Relaxed surfaces of Ru6AlOsTi6 (R-3)

Miller indices refer to the conventional cell with roughly a = 11.4 Å, c = 5.3 Å. A slab's termination, or an adsorbate's site, needn't be the most stable one. Unless it was free, the lattice is the bulk crystal's, which may come from another functional.

A (3-1-21) slab (8 Al, 8 Os, 48 Ru and 48 Ti atoms), relaxed in r2SCAN:
112
Lattice="9.6696 0 0 1.926 13.5314 0 0 0 26.9285" pbc="T T F"
Al 0.075 0.093 7.528
Ru 1.979 1.887 7.813
Ru 2.965 8.63 7.798
Ti 3.889 3.568 7.994
Ti 4.815 10.297 7.969
Ru 6.855 12.257 8.148
Ru 5.906 5.492 8.156
Ti 6.775 0.404 8.269
Ti 7.717 7.144 8.303
Ru 8.69 2.169 8.578
Ti 0.936 4.032 8.606
Ru 9.65 8.977 8.627
Ti 1.904 10.76 8.645
Os 2.881 5.71 8.939
Os 3.832 12.488 8.87
Ti 3.861 0.735 9.054
Ti 4.819 7.503 9.065
Ru 5.772 2.558 9.329
Ru 6.722 9.321 9.311
Ti 7.66 4.391 9.481
Ti 8.613 11.149 9.457
Ru 9.62 6.179 9.736
Ru 10.591 12.934 9.76
Ti 0.975 1.265 9.941
Ti 1.925 7.973 9.922
Ru 2.917 3.044 10.229
Ru 3.87 9.806 10.213
Al 4.852 4.846 10.448
Al 5.816 11.612 10.437
Ru 6.794 6.644 10.636
Ru 7.759 13.404 10.636
Ti 7.775 1.665 10.881
Ti 8.746 8.436 10.869
Ru 9.696 3.472 11.051
Ru 10.669 10.227 11.053
Ti 1.986 5.242 11.265
Ti 2.95 12.017 11.27
Ru 2.913 0.29 11.513
Ru 3.876 7.062 11.517
Ti 4.836 2.101 11.691
Ti 5.796 8.869 11.69
Os 6.784 3.868 11.933
Os 7.746 10.631 11.926
Ti 8.73 5.624 12.147
Ti 9.685 12.378 12.16
Ru 9.678 0.679 12.374
Ru 10.647 7.443 12.369
Ti 1.888 2.494 12.612
Ti 2.852 9.255 12.607
Ru 3.864 4.277 12.825
Ru 4.828 11.042 12.818
Ti 5.796 6.077 12.996
Ti 6.758 12.84 12.989
Ru 7.729 7.854 13.244
Ru 6.764 1.089 13.251
Al 8.708 2.903 13.465
Al 9.668 9.656 13.463
Ru 0.978 4.706 13.684
Ru 1.942 11.471 13.677
Ti 2.911 6.482 13.933
Ti 3.875 13.251 13.94
Ru 3.878 1.517 14.111
Ru 4.842 8.282 14.103
Ti 5.855 3.305 14.322
Ti 6.819 10.065 14.317
Ru 7.729 5.116 14.559
Ru 8.699 11.881 14.555
Ti 8.691 0.182 14.768
Ti 9.646 6.935 14.781
Os 0.96 1.928 15.003
Os 1.923 8.691 14.996
Ti 2.911 3.69 15.238
Ti 3.871 10.458 15.237
Ru 4.83 5.497 15.412
Ru 5.794 12.269 15.416
Ti 5.756 0.542 15.658
Ti 6.72 7.317 15.664
Ru 7.707 2.332 15.876
Ru 8.681 9.087 15.878
Ti 10.602 10.895 16.047
Ti 9.631 4.123 16.06
Ru 1.913 5.915 16.293
Ru 2.874 12.687 16.292
Al 2.891 0.947 16.492
Al 3.855 7.713 16.481
Ru 4.837 2.754 16.715
Ru 5.789 9.515 16.7
Ti 6.782 4.586 17.007
Ti 7.731 11.294 16.988
Ru 8.756 6.38 17.192
Ru 9.711 13.156 17.169
Ti 10.717 8.168 17.448
Ti 9.763 1.41 17.472
Ru 1.985 3.238 17.618
Ru 2.935 10.001 17.599
Ti 3.887 5.056 17.863
Ti 4.846 11.824 17.875
Os 5.825 6.849 17.989
Os 4.874 0.071 18.059
Ti 6.802 1.8 18.283
Ru 8.726 3.582 18.302
Ti 7.771 8.528 18.322
Ru 9.686 10.39 18.35
Ti 0.989 5.415 18.625
Ti 1.931 12.156 18.66
Ru 1.852 0.302 18.78
Ru 2.801 7.068 18.773
Ti 4.818 8.991 18.935
Ti 3.891 2.262 18.96
Ru 5.742 3.929 19.13
Ru 6.728 10.672 19.115
Al 8.632 12.467 19.401

A (13-41) slab (5 Al, 5 Os, 30 Ru and 30 Ti atoms), relaxed in r2SCAN with the first 26 atoms held:
70
Lattice="7.4875 0 0 1.2565 10.9545 0 0 0 26.7061" pbc="T T F"
Ru 6.256 7.399 11.167
Ti 2.473 10.808 11.317
Ru 5.012 3.267 11.531
Ti 1.267 6.646 11.679
Ru 4.998 10.116 11.866
Ti 7.524 2.6 12.041
Os 3.75 5.978 12.227
Ti 7.463 9.356 12.413
Ru 2.502 1.839 12.588
Ti 6.234 5.31 12.775
Ru 2.488 8.689 12.922
Ti 5.027 1.148 13.136
Ru 1.244 4.557 13.287
Al 5 7.971 13.446
Ru 7.5 0.43 13.605
Ti 3.717 3.839 13.756
Ru 7.512 7.252 13.97
Ti 3.767 10.632 14.117
Ru 6.242 3.147 14.305
Ti 2.537 6.586 14.479
Os 6.25 9.963 14.665
Ti 1.219 2.386 14.851
Ru 5.002 5.825 15.026
Ti 1.246 9.295 15.213
Ru 3.732 1.72 15.361
Ti 7.527 5.133 15.575
Os 7.454 8.982 7.617
Ti 2.57 1.413 7.681
Ru 6.249 4.83 7.909
Ti 2.39 8.373 7.983
Ru 4.945 0.641 8.207
Ti 1.279 4.199 8.342
Ru 4.937 7.564 8.521
Al 0.016 0.027 8.593
Ru 3.646 3.328 8.731
Ti 7.434 6.846 8.88
Ru 3.714 10.263 9.102
Ti 6.241 2.671 9.152
Ru 2.423 6.163 9.407
Ti 6.233 9.553 9.608
Os 1.244 2.005 9.747
Ti 4.938 5.371 9.894
Ru 1.272 8.829 10.171
Ti 3.772 1.332 10.35
Ru 7.482 4.692 10.503
Ti 3.797 8.098 10.674
Ru 6.252 0.584 10.866
Al 2.506 3.993 11.019
Ru 3.728 8.548 15.721
Al 6.249 1.004 15.863
Ru 2.493 4.422 16.035
Ti 6.186 7.834 16.178
Ru 1.276 0.286 16.39
Ti 4.97 3.656 16.548
Ru 1.244 7.135 16.781
Ti 5.095 10.593 16.967
Os 7.512 2.978 17.122
Ti 3.746 6.367 17.396
Ru 7.608 9.792 17.496
Ti 2.505 2.325 17.739
Ru 6.306 5.67 17.802
Ti 2.609 9.142 17.95
Ru 5.148 1.638 18.164
Al 1.294 4.96 18.301
Ru 5.111 8.387 18.306
Ti 7.477 0.777 18.569
Ru 3.801 4.243 18.648
Ti 7.474 7.617 18.849
Ru 2.516 0.112 18.965
Ti 6.293 3.567 19.201

A (01-12) slab (5 Al, 5 Os, 30 Ru and 30 Ti atoms), relaxed in r2SCAN with the first 26 atoms held:
70
Lattice="6.8339 0 0 0 11.4345 0 0 0 27.2008" pbc="T T F"
Ru 6.145 2.468 11.415
Ti 2.739 8.138 11.454
Ti 4.143 0.816 11.751
Ru 0.667 6.539 11.772
Ti 5.424 4.901 12.172
Ru 2.065 10.613 12.152
Ru 3.421 3.25 12.508
Ti 6.827 9.014 12.469
Ti 1.359 1.604 12.834
Ru 4.796 7.363 12.876
Os 6.149 0 13.241
Al 2.732 5.717 13.241
Ru 0.669 4.071 13.606
Ti 4.106 9.83 13.648
Ti 5.472 2.421 14.014
Ru 2.043 8.185 13.974
Ru 3.399 0.821 14.331
Ti 0.041 6.534 14.31
Ru 4.798 4.896 14.711
Ti 1.322 10.618 14.732
Ti 2.725 3.297 15.028
Ru 6.153 8.967 15.068
Ru 0.694 1.646 15.436
Ti 4.091 7.321 15.394
Al 5.464 0 15.801
Os 2.047 5.717 15.801
Ti 1.417 9.108 7.545
Ru 4.743 3.251 7.654
Ti 2.731 1.59 7.854
Ru 6.183 7.504 7.957
Al 4.085 5.751 8.195
Os 0.709 11.379 8.25
Ti 5.436 9.827 8.51
Ru 2.051 4.003 8.589
Ti 6.805 2.427 8.88
Ru 3.337 8.2 8.886
Ru 4.728 0.795 9.232
Ti 1.348 6.502 9.153
Ru 6.185 4.884 9.586
Ti 2.718 10.644 9.601
Ti 4.098 3.312 9.914
Ru 0.696 8.983 9.983
Ru 2.057 1.646 10.328
Ti 5.465 7.326 10.255
Os 3.409 5.723 10.704
Al 0 11.428 10.708
Ru 4.782 9.785 11.046
Ti 1.369 4.108 11.055
Ti 0.014 4.109 16.214
Ru 3.395 9.788 16.177
Ru 4.772 2.461 16.547
Ti 1.372 8.15 16.586
Ti 2.757 0.801 16.899
Ru 6.138 6.54 16.883
Ru 0.683 10.615 17.234
Ti 4.078 4.895 17.28
Ti 5.447 9.01 17.624
Ru 2.068 3.253 17.651
Ti 0.038 1.653 18.022
Ru 3.46 7.367 17.989
Os 4.829 0.008 18.333
Al 1.385 5.719 18.361
Ru 6.166 4.063 18.595
Ti 2.819 9.803 18.786
Ru 0.688 8.253 18.941
Ti 4.14 2.471 19.029
Ru 1.989 0.629 19.284
Ti 5.481 6.545 19.308
Ru 3.609 4.994 19.582
Ti 6.795 10.621 19.664

A (40-41) slab (5 Al, 5 Os, 30 Ru and 30 Ti atoms), relaxed in r2SCAN with the first 26 atoms held:
70
Lattice="9.6696 0 0 2.9088 9.2217 0 0 0 25.7021" pbc="T T F"
Ti 3.885 8.925 10.781
Ru 10.644 4.744 10.993
Ti 7.713 0.555 11.148
Os 7.734 5.67 11.308
Ti 4.846 1.563 11.468
Ru 4.824 6.596 11.623
Ti 1.913 2.415 11.836
Ru 11.613 7.496 11.964
Ti 8.647 3.338 12.11
Ru 8.697 8.417 12.282
Al 5.798 4.251 12.43
Ru 2.898 0.084 12.577
Ti 2.949 5.163 12.749
Ru 9.652 1.005 12.896
Ti 9.683 6.087 13.023
Ru 6.772 1.905 13.236
Ti 6.75 6.938 13.391
Os 3.862 2.831 13.551
Ti 3.883 7.946 13.711
Ru 10.621 3.758 13.866
Ti 10.619 8.798 14.079
Ru 7.742 4.657 14.206
Ti 4.775 0.499 14.353
Ru 4.825 5.579 14.525
Al 1.926 1.412 14.673
Ru 11.605 6.467 14.82
Ti 9.685 7.961 7.534
Ru 6.783 3.991 7.695
Ti 6.677 8.875 7.732
Ru 3.782 4.793 7.995
Al 0.922 0.614 8.056
Ru 10.679 5.765 8.235
Ti 7.76 1.734 8.312
Ru 7.741 6.821 8.433
Ti 4.842 2.63 8.553
Ru 4.862 7.674 8.805
Ti 1.948 3.425 8.865
Os 11.559 8.573 9.069
Ti 8.739 4.464 9.169
Ru 5.786 0.246 9.299
Ti 5.791 5.275 9.559
Ru 2.906 1.155 9.672
Ti 2.84 6.211 9.842
Ru 9.651 2.066 9.994
Al 9.664 7.1 10.236
Ru 6.766 2.913 10.337
Ti 6.796 7.995 10.532
Ru 3.853 3.832 10.661
Ti 8.761 2.348 14.991
Ru 8.699 7.402 15.123
Ti 5.814 3.265 15.247
Ru 5.816 8.296 15.451
Ti 2.876 4.094 15.697
Os 2.904 9.199 15.833
Ti 9.7 5.081 15.987
Ru 6.757 0.913 16.161
Ti 6.758 5.955 16.339
Ru 3.898 1.749 16.45
Ti 3.785 6.9 16.684
Ru 0.913 2.615 16.766
Al 10.638 7.781 16.892
Ru 7.683 3.541 17.084
Ti 7.805 8.59 17.239
Ru 4.824 4.468 17.275
Ti 2.03 0.398 17.459
Ru 1.945 5.407 17.515
Ti 8.741 1.45 17.771
Os 8.704 6.306 17.811
Ti 5.719 2.375 18.037
Ru 5.792 7.357 18.119

A (12-32) slab (5 Al, 5 Os, 30 Ru and 30 Ti atoms), relaxed in r2SCAN with the first 26 atoms held:
70
Lattice="7.4875 0 0 -2.5001 12.3522 0 0 0 25.2389" pbc="T T F"
Ru 3.756 0.391 10.74
Ti -1.281 6.535 10.772
Ru 2.487 3.134 11.043
Ti 5.024 9.343 11.012
Ru 1.232 5.925 11.348
Ti 3.754 12.117 11.401
Ti 4.96 2.557 11.677
Ru 0.002 8.681 11.675
Al 3.744 5.292 11.973
Os -1.25 11.469 11.973
Ru -0.002 1.904 12.271
Ti 2.527 8.028 12.269
Ti 1.233 10.82 12.545
Ru 6.256 4.66 12.598
Ti 2.463 1.242 12.934
Ru 5 7.451 12.903
Ti 1.281 4.05 13.174
Ru 3.731 10.194 13.206
Ru 4.975 0.632 13.511
Ti 0.01 6.824 13.564
Ru 3.745 3.389 13.837
Ti -1.284 9.616 13.839
Al 0 0 14.136
Os 2.494 6.176 14.136
Ti 6.271 2.736 14.432
Ru 1.242 8.964 14.434
Ti 0.066 0.758 7.531
Ru 2.594 6.957 7.575
Al 6.327 3.576 7.77
Os 1.305 9.784 7.858
Ti 4.975 6.306 8.02
Ru 2.411 0.086 8.105
Ti 3.696 9.103 8.222
Ru 1.211 2.875 8.373
Ti 2.401 11.778 8.633
Ru -0.033 5.643 8.664
Ti 3.697 2.256 8.825
Ru -1.366 8.4 8.938
Ti 2.483 5.071 9.167
Ru 4.924 11.263 9.175
Ru 6.194 1.617 9.473
Ti 1.189 7.854 9.461
Os 4.937 4.397 9.786
Al -0.058 10.569 9.848
Ti 1.28 0.982 10.136
Ru 3.728 7.202 10.143
Ti -0.006 3.776 10.379
Ru 2.504 9.961 10.457
Ti 4.959 5.515 14.703
Ru 0.02 11.717 14.745
Ru 1.27 2.157 15.035
Ti 3.708 8.306 15.046
Ru 0.024 4.916 15.395
Ti 2.58 11.127 15.377
Ti 3.781 1.523 15.75
Ru -1.225 7.701 15.718
Ru 5.083 10.46 16.001
Ti 2.484 4.308 16.085
Os 6.334 0.945 16.259
Al 1.281 7.06 16.296
Ru 5.099 3.742 16.587
Ti 0.101 9.825 16.562
Ti 1.285 0.226 16.871
Ru 3.878 6.526 16.851
Ru 2.654 9.187 17.089
Ti -0.006 2.942 17.182
Ru 1.278 11.854 17.307
Ti 6.14 5.768 17.396
Ru 2.418 2.37 17.602
Ti 4.858 8.702 17.718

A (4-3-11) slab (5 Al, 5 Os, 30 Ru and 30 Ti atoms), relaxed in r2SCAN with the first 26 atoms held:
70
Lattice="7.4875 0 0 -1.2565 10.9545 0 0 0 26.7006" pbc="T T F"
Ti 6.204 1.605 11.17
Ru -0.025 8.11 11.349
Ti 2.524 3.696 11.492
Ru 3.744 10.26 11.698
Ti 6.221 5.794 11.852
Ru 1.242 1.431 12.035
Al 2.487 7.971 12.227
Ru 4.989 3.555 12.418
Ti 6.241 10.147 12.601
Ru 1.231 5.681 12.756
Ti 3.707 1.291 12.962
Ru 4.999 7.831 13.105
Ti 0.027 3.381 13.284
Os 1.237 9.963 13.446
Ti 3.704 5.591 13.608
Ru 6.219 1.141 13.787
Ti 0.024 7.681 13.93
Ru 2.5 3.291 14.136
Ti 3.721 9.78 14.291
Ru 6.229 5.417 14.474
Al 1.244 1.001 14.665
Ru 2.489 7.541 14.857
Ti 4.998 3.178 15.04
Ru 6.218 9.666 15.194
Ti 1.207 5.276 15.4
Ru 3.756 0.862 15.543
Al 7.476 0.049 7.511
Ru 1.329 6.427 7.809
Ti 3.736 2.246 7.893
Ru 5.046 8.722 8.072
Ti -0.15 4.232 8.169
Ru 1.238 10.902 8.363
Ti 3.78 6.315 8.451
Os 6.184 1.968 8.651
Ti -0.035 8.552 8.72
Ru 2.438 4.073 8.976
Ti 3.764 10.629 9.011
Ti 1.203 1.822 9.331
Ru 6.248 6.245 9.283
Ru 2.505 8.383 9.598
Al 4.971 3.993 9.781
Ru 6.237 10.515 10.042
Ti 1.258 6.168 10.141
Ru 3.728 1.72 10.334
Ti 4.961 8.265 10.49
Ru -0.022 3.853 10.659
Ti 1.273 10.364 10.811
Os 3.752 5.972 10.987
Ti 5.015 7.387 15.718
Os -0.016 2.999 15.899
Ti 1.214 9.559 16.085
Ru 3.746 5.124 16.228
Ti 6.254 0.708 16.403
Ru 0.006 7.248 16.535
Ti 2.472 2.821 16.751
Ru 3.709 9.412 16.951
Al 6.246 4.98 17.096
Ru 1.229 0.584 17.281
Ti 2.53 7.188 17.549
Ru 4.977 2.734 17.592
Ti 6.225 9.298 17.831
Ru 1.292 4.915 17.923
Ti 3.755 0.46 18.11
Os 5.044 6.988 18.177
Ti -0.039 2.646 18.438
Ru 1.079 8.982 18.522
Ti 3.865 4.732 18.697
Ru 6.213 0.435 18.801
Ti -0.053 6.71 18.987
Ru 2.439 2.467 19.074

A (13-41) slab (10 Al, 10 Os, 60 Ru and 60 Ti atoms), relaxed in r2SCAN:
140
Lattice="11.0263 0 0 -1.7064 14.8774 0 0 0 26.892" pbc="T T F"
Os 8.924 1.112 7.644
Ti 0.823 5.076 7.706
Ti -0.016 12.563 7.683
Ru 4.677 1.813 7.917
Ru 3.823 9.185 7.908
Ti 7.669 5.773 8.033
Ti 6.914 13.528 7.968
Ru 0.335 2.599 8.23
Ru -0.404 10.035 8.242
Ti 3.463 6.621 8.328
Ti 2.613 14.103 8.333
Ru 7.267 3.442 8.524
Al 0.033 0.001 8.602
Al -0.844 7.449 8.606
Ru 6.35 10.808 8.571
Ru 2.866 4.192 8.742
Ru 2.023 11.672 8.717
Ti 6.791 0.83 8.896
Ti 5.895 8.29 8.927
Ti 2.5 1.549 9.144
Ru 9.768 4.93 9.116
Ti 1.653 8.957 9.148
Ru 8.917 12.352 9.096
Ru 5.525 5.722 9.413
Ru 4.696 13.189 9.385
Ti 8.501 9.737 9.483
Ti 9.361 2.335 9.667
Os 1.282 6.421 9.774
Os 0.425 13.881 9.754
Ti 5.042 3.144 9.901
Ti 4.168 10.593 9.896
Ru 8.03 7.171 10.116
Ru 7.219 14.623 10.177
Ti 0.041 11.269 10.335
Ti 0.903 3.84 10.369
Ru 4.662 0.542 10.501
Ru 3.815 7.972 10.49
Ti 7.629 4.585 10.739
Ti 6.782 12.005 10.658
Ru 0.44 1.294 10.886
Ru -0.434 8.72 10.856
Al 3.392 5.398 11.028
Al 2.537 12.844 11.011
Ru 7.195 2.056 11.199
Ru 6.351 9.477 11.156
Ti 10.166 6.204 11.339
Ti 9.313 13.635 11.339
Ru 2.972 2.816 11.531
Ru 2.11 10.25 11.511
Ti 5.896 6.92 11.684
Ti 5.044 14.364 11.665
Ru 8.908 11.044 11.848
Ru 9.766 3.624 11.912
Ti 2.593 0.276 12.039
Ti 1.729 7.71 12.04
Os 5.51 4.389 12.242
Os 4.656 11.827 12.204
Ti 8.444 8.534 12.393
Ti 9.301 1.094 12.452
Ru 1.265 5.167 12.603
Ru 0.406 12.608 12.584
Ti 4.28 9.286 12.746
Ti 5.135 1.854 12.771
Ru 8.068 5.96 12.939
Ru 7.211 13.392 12.919
Ti 0.005 10.012 13.131
Ti 0.869 2.576 13.16
Ru 3.813 6.718 13.276
Ru 2.961 14.157 13.271
Al 6.784 10.813 13.418
Al 7.634 3.384 13.474
Ru 0.43 0.04 13.621
Ru -0.422 7.479 13.616
Ti 2.522 11.621 13.732
Ti 3.386 4.186 13.761
Ru 7.207 0.805 13.973
Ru 6.349 8.238 13.953
Ti 10.138 4.912 14.146
Ti 9.282 12.343 14.121
Ru 2.985 1.589 14.308
Ru 2.126 9.03 14.289
Ti 5.117 13.103 14.441
Ti 5.973 5.663 14.499
Os 9.761 2.37 14.688
Os 8.907 9.808 14.65
Ti 1.662 6.487 14.853
Ti 0.798 13.921 14.853
Ru 5.509 3.153 15.044
Ru 4.651 10.573 14.98
Ti 8.522 7.277 15.208
Ti 7.667 14.711 15.227
Ru 1.281 3.948 15.381
Ru 0.419 11.381 15.361
Ti 5.105 0.563 15.553
Ti 4.252 7.994 15.553
Ru 8.066 4.72 15.736
Ru 7.222 12.142 15.693
Al 0.854 1.353 15.881
Al -0.001 8.799 15.864
Ru 3.825 5.477 16.036
Ru 2.951 12.903 16.006
Ti 7.636 2.193 16.234
Ti 6.788 9.612 16.153
Ru -0.424 6.226 16.402
Ru -1.271 13.655 16.391
Ti 2.488 10.357 16.523
Ti 3.351 2.928 16.557
Ru 5.492 14.451 16.715
Ru 6.387 7.026 16.776
Ti 10.249 3.605 16.996
Ti 9.375 11.054 16.991
Os 2.966 0.316 17.138
Os 2.109 7.776 17.118
Ti 5.057 11.863 17.225
Ti 5.916 4.46 17.409
Ru 9.721 1.008 17.507
Ru 8.892 8.476 17.479
Ti 1.738 5.24 17.745
Ti 0.891 12.649 17.748
Ru 5.5 1.846 17.796
Ru 4.649 9.268 17.776
Ti 8.522 5.908 17.965
Ti 7.626 13.367 17.996
Ru 1.368 2.526 18.175
Ru 0.525 10.005 18.15
Ru 8.067 3.389 18.322
Al 4.235 6.748 18.286
Al 3.358 14.196 18.29
Ru 7.15 10.756 18.368
Ti 0.778 0.094 18.559
Ru 3.795 4.162 18.65
Ti -0.072 7.576 18.564
Ru 3.056 11.599 18.662
Ti 7.503 0.67 18.924
Ti 6.748 8.424 18.859
Ru -0.432 5.012 18.984
Ru -1.286 12.385 18.975
Ti 3.407 1.634 19.209
Ti 2.568 9.121 19.186
Os 5.494 13.085 19.248

A (40-41) slab (10 Al, 10 Os, 60 Ru and 60 Ti atoms), relaxed in r2SCAN:
140
Lattice="9.6696 0 0 3.8519 18.4434 0 0 0 25.9146" pbc="T T F"
Os 5.805 17.028 7.61
Ti 3.858 9.297 7.68
Ti 10.554 18.441 7.673
Ru 1.998 1.646 7.905
Ru 8.782 10.876 7.902
Ti 6.562 3.135 7.995
Ti 3.641 12.405 8.005
Ru 1.939 4.745 8.213
Ti 6.605 6.262 8.243
Ru 8.708 13.979 8.202
Ti 3.843 15.567 8.193
Ru 8.746 16.95 8.431
Al 0.005 0.023 8.496
Ru 2.005 7.709 8.48
Al 6.796 9.276 8.503
Ru 4.947 1.5 8.633
Ru 11.718 10.718 8.63
Ti 9.78 2.98 8.765
Ti 6.876 12.227 8.78
Ru 4.954 4.647 8.954
Ru 11.694 13.832 8.974
Ti 6.738 15.273 9.023
Ti 9.722 6.032 9.092
Ru 4.874 7.652 9.269
Ti 9.634 9.102 9.324
Ru 11.604 16.846 9.295
Ti 6.724 18.331 9.419
Os 7.739 1.422 9.535
Os 4.829 10.659 9.552
Ti 2.969 2.943 9.703
Ti 9.736 12.164 9.701
Ru 7.761 4.483 9.831
Ru 4.841 13.702 9.867
Ti 2.894 5.998 10.107
Ti 9.632 15.206 10.084
Ru 7.744 7.486 10.2
Ru 4.803 16.714 10.278
Ti 2.846 9.056 10.426
Ti 9.617 18.278 10.425
Ru 0.956 1.338 10.583
Ru 7.728 10.547 10.567
Al 5.795 2.846 10.74
Al 2.877 12.059 10.751
Ru 0.938 4.342 10.858
Ru 7.701 13.545 10.868
Ti 12.55 15.042 11.032
Ti 5.799 5.826 11.06
Ru 10.609 7.393 11.177
Ru 7.713 16.618 11.2
Ti 5.809 8.918 11.316
Ti 12.565 18.128 11.323
Ru 3.848 1.214 11.534
Ru 10.596 10.412 11.516
Ti 8.652 2.745 11.661
Ti 5.746 11.968 11.673
Os 3.857 4.268 11.856
Os 10.618 13.476 11.863
Ti 8.737 5.78 11.992
Ti 5.834 15.003 11.981
Ru 3.873 7.315 12.172
Ru 10.635 16.528 12.181
Ti 8.691 8.827 12.34
Ti 5.781 18.053 12.365
Ru 6.774 1.111 12.486
Ru 3.861 10.33 12.493
Ti 1.913 2.685 12.621
Ti 8.677 11.905 12.612
Ru 6.773 4.169 12.793
Ru 3.859 13.381 12.812
Al 1.923 5.683 12.959
Al 8.69 14.893 12.955
Ru 6.754 7.195 13.103
Ru 3.839 16.407 13.121
Ti 1.935 8.671 13.303
Ti 8.7 17.891 13.294
Ru 9.656 1.021 13.428
Ru 6.751 10.245 13.422
Ti 4.832 2.522 13.55
Ti 11.591 11.749 13.575
Ru 9.648 4.048 13.734
Ru 6.739 13.261 13.742
Ti 4.779 5.573 13.934
Ti 11.546 14.796 13.923
Os 9.664 7.1 14.052
Os 6.756 16.308 14.059
Ti 4.867 8.608 14.242
Ti 11.63 17.831 14.253
Ru 2.913 0.919 14.38
Ru 9.686 10.164 14.399
Ti 7.717 2.448 14.591
Ti 4.803 11.658 14.598
Ru 2.9 3.958 14.715
Ru 9.673 13.183 14.738
Ti 7.732 5.534 14.883
Ti 4.814 14.75 14.855
Ru 2.912 7.031 15.046
Ru 9.675 16.234 15.057
Al 7.736 8.517 15.163
Al 4.818 17.73 15.174
Ru 5.804 0.794 15.331
Ru 2.885 10.029 15.348
Ti 0.995 2.298 15.49
Ti 7.766 11.52 15.489
Ru 5.81 3.862 15.637
Ru 2.869 13.09 15.715
Ti 10.65 5.37 15.831
Ti 7.719 14.578 15.807
Ru 5.771 6.874 16.047
Ru 12.521 16.093 16.084
Ti 10.546 8.412 16.213
Ti 7.644 17.633 16.211
Os 8.692 0.711 16.38
Os 5.784 9.917 16.363
Ti 3.889 2.245 16.495
Ru 8.679 3.73 16.619
Ti 10.648 11.474 16.59
Ru 5.738 12.923 16.646
Ti 10.56 14.544 16.823
Ti 3.875 5.303 16.891
Ru 8.588 6.744 16.94
Ru 5.659 15.929 16.961
Ti 3.736 8.349 17.135
Ti 10.503 17.596 17.149
Ru 1.814 0.633 17.281
Ru 8.564 9.858 17.284
Al 6.755 2.11 17.418
Al 3.817 11.3 17.412
Ru 8.608 12.867 17.435
Ru 1.866 3.625 17.483
Ti 6.77 5.009 17.722
Ru 1.904 6.597 17.713
Ti 4.008 14.314 17.672
Ru 8.674 15.831 17.701
Ti 6.972 8.171 17.91
Ti 4.051 17.441 17.92
Ru 4.763 0.487 18.01
Ru 11.501 9.7 18.013
Ti 9.729 2.135 18.241
Ti 6.755 11.279 18.234
Os 4.807 3.548 18.304
